Relaxed crystal structures

Mn2TeSe (P-6m2), relaxed in r2SCAN:
{"group": "P-6m2", "cell": {"a": 3.966, "c": 6.479}, "sites": [["Mn", "2g", 0, 0, 0.235], ["Se", "1c", "1/3", "2/3", 0], ["Te", "1f", "2/3", "1/3", 0.5]]}

Mn2HfSe4 (Cmmm), relaxed in r2SCAN:
{"group": "Cmmm", "cell": {"a": 7.704, "b": 10.876, "c": 3.803}, "sites": [["Hf", "2a", 0, 0, 0], ["Mn", "4f", 0.25, 0.25, 0.5], ["Se", "4i", 0, 0.2468, 0], ["Se", "4h", 0.2449, 0, 0.5]]}

Mn2TiSe4 (Cmmm), relaxed in r2SCAN:
{"group": "Cmmm", "cell": {"a": 7.673, "b": 10.742, "c": 3.693}, "sites": [["Ti", "2a", 0, 0, 0], ["Mn", "4f", 0.25, 0.25, 0.5], ["Se", "4i", 0, 0.2423, 0], ["Se", "4h", 0.2354, 0, 0.5]]}

MgMn2Se3 (P63/mcm), relaxed in r2SCAN:
{"group": "P6_3/mcm", "cell": {"a": 6.632, "c": 6.336}, "sites": [["Mg", "2b", 0, 0, 0], ["Mn", "4d", "1/3", "2/3", 0], ["Se", "6g", 0.3355, 0, 0.25]]}
